Relaxed point defects in Zr5C4 (R-3m)

Each is one defect in a periodic cell, named by the atoms that it adds and removes. Nearby atoms may have rearranged, and its site needn't be the most stable one. Unless it was free, the lattice is the bulk crystal's, which may come from another functional.

B in place of one Zr atom (BC36Zr44, net moment 2.7 μB), relaxed in r2SCAN:
81
Lattice="-5.0222 -8.6987 0 10.0444 0 0 0 3.8661 13.4991" pbc="T T T"
Zr 5.022 -8.693 0.004
Zr 3.352 -5.802 -0.001
Zr 6.692 -5.802 -0.001
C -3.35 -7.735 1.358
C 0 -7.733 1.357
C 3.35 -7.735 1.358
C -1.675 -4.834 1.359
C 1.675 -4.834 1.359
C 5.022 -4.832 1.358
C 0 -1.927 1.366
C 3.349 -1.932 1.362
C 6.696 -1.932 1.362
Zr -1.675 -6.765 2.638
Zr 1.675 -6.765 2.638
Zr 5.022 -6.763 2.65
Zr 0 -3.868 2.638
Zr 3.347 -3.87 2.642
Zr 6.698 -3.87 2.642
Zr 1.677 -0.967 2.643
Zr 5.022 -0.963 2.642
Zr 8.368 -0.967 2.643
C -3.345 -5.806 4.115
C 0 -5.798 4.132
C 3.345 -5.806 4.115
C -1.666 -2.901 4.12
C 1.666 -2.901 4.12
C 5.022 -2.9 4.134
C 3.345 0.005 4.12
C 6.699 0.005 4.12
C 0 0 4.186
Zr -1.676 -4.834 5.288
Zr 1.676 -4.834 5.288
Zr 5.022 -4.84 5.289
Zr 0 -1.963 5.286
Zr 3.341 -1.93 5.286
Zr 6.703 -1.93 5.286
Zr 1.701 0.982 5.288
Zr 5.022 0.966 5.288
Zr 8.343 0.982 5.288
Zr -3.385 -5.817 8.2
Zr 0 -5.798 8.191
Zr 3.385 -5.817 8.2
Zr -1.675 -2.858 8.2
Zr 1.675 -2.858 8.2
Zr 5.022 -2.899 8.214
Zr 3.313 -0.022 8.202
Zr 6.731 -0.022 8.202
B 0 0.001 9.105
C 1.468 0.848 9.249
C 8.576 0.848 9.249
C -1.677 -4.831 9.329
C 1.677 -4.831 9.329
C 0 -1.696 9.252
C 5.022 0.964 9.329
C 5.022 -4.832 9.364
C 3.348 -1.933 9.365
C 6.696 -1.933 9.365
Zr -3.347 -3.867 10.848
Zr 0 -3.871 10.846
Zr 3.347 -3.867 10.848
Zr 5.022 -0.964 10.848
Zr 3.355 1.937 10.848
Zr 6.689 1.937 10.848
Zr -1.671 -0.966 10.857
Zr 1.671 -0.966 10.857
Zr 0 1.931 10.859
C -1.668 -2.902 12.11
C 1.668 -2.902 12.11
C 5.022 -2.899 12.119
C 0 0.002 12.141
C 3.346 0.007 12.11
C 6.698 0.007 12.11
C 1.68 2.894 12.11
C 5.022 2.9 12.101
C 8.365 2.894 12.11
Zr 0 -1.935 13.495
Zr 1.676 0.967 13.495
Zr 5.022 0.969 13.497
Zr 8.368 0.967 13.495
Zr 3.35 3.865 13.494
Zr 6.694 3.865 13.494

B in place of one C atom (BC35Zr45, net moment 0.2 μB), relaxed in r2SCAN:
81
Lattice="-5.0222 -8.6987 0 10.0444 0 0 0 3.8661 13.4991" pbc="T T T"
Zr 0.003 0.001 0.002
C -3.344 -7.73 1.37
C 0.003 -7.73 1.366
C 3.35 -7.73 1.37
C -1.671 -4.831 1.366
C 1.677 -4.831 1.366
C 5.025 -4.829 1.366
C 0.003 -1.933 1.37
C 3.353 -1.932 1.366
C 6.697 -1.932 1.366
Zr -1.67 -6.763 2.64
Zr 1.676 -6.763 2.64
Zr 5.025 -6.746 2.639
Zr 0.003 -3.865 2.64
Zr 3.349 -3.865 2.644
Zr 6.701 -3.865 2.644
Zr 1.692 -0.973 2.639
Zr 5.025 -0.963 2.644
Zr 8.358 -0.973 2.639
C -3.338 -5.783 4.13
C 0.003 -5.797 4.122
C 3.345 -5.783 4.13
C -1.68 -2.911 4.129
C 1.686 -2.911 4.13
C 5.025 -2.897 4.136
C 3.367 0.001 4.13
C 6.683 0.001 4.13
B 0.003 0.002 4.182
Zr -1.668 -4.832 5.284
Zr 1.675 -4.832 5.284
Zr 5.025 -4.835 5.282
Zr 0.003 -1.989 5.32
Zr 3.347 -1.928 5.282
Zr 6.704 -1.928 5.282
Zr 1.727 0.998 5.32
Zr 5.025 0.972 5.283
Zr 8.324 0.998 5.319
Zr -3.347 -5.796 8.218
Zr 0.003 -5.798 8.21
Zr 3.353 -5.796 8.218
Zr -1.673 -2.898 8.217
Zr 1.679 -2.898 8.217
Zr 5.025 -2.899 8.216
Zr 0.003 0.001 8.209
Zr 3.351 -0.002 8.217
Zr 6.7 -0.001 8.217
C -1.671 -4.832 9.368
C 1.677 -4.832 9.368
C 5.025 -4.83 9.373
C 0.003 -1.929 9.371
C 3.353 -1.932 9.371
C 6.697 -1.932 9.371
C 1.675 0.967 9.371
C 5.025 0.969 9.367
C 8.375 0.967 9.371
Zr -3.346 -3.865 10.856
Zr 0.003 -3.864 10.853
Zr 3.352 -3.865 10.856
Zr -1.669 -0.965 10.853
Zr 1.675 -0.965 10.853
Zr 5.025 -0.965 10.855
Zr 0.003 1.934 10.854
Zr 3.351 1.935 10.853
Zr 6.7 1.935 10.853
C -1.671 -2.899 12.13
C 1.678 -2.899 12.13
C 5.025 -2.898 12.132
C 0.003 0.002 12.131
C 3.352 0.002 12.131
C 6.699 0.002 12.131
C 1.678 2.901 12.132
C 5.025 2.901 12.13
C 8.373 2.901 12.132
Zr -1.67 -4.83 13.495
Zr 1.676 -4.83 13.495
Zr -3.343 -1.931 13.495
Zr 0.003 -1.931 13.496
Zr 3.349 -1.931 13.495
Zr -1.67 0.967 13.495
Zr 1.676 0.967 13.495
Zr 5.025 0.968 13.496
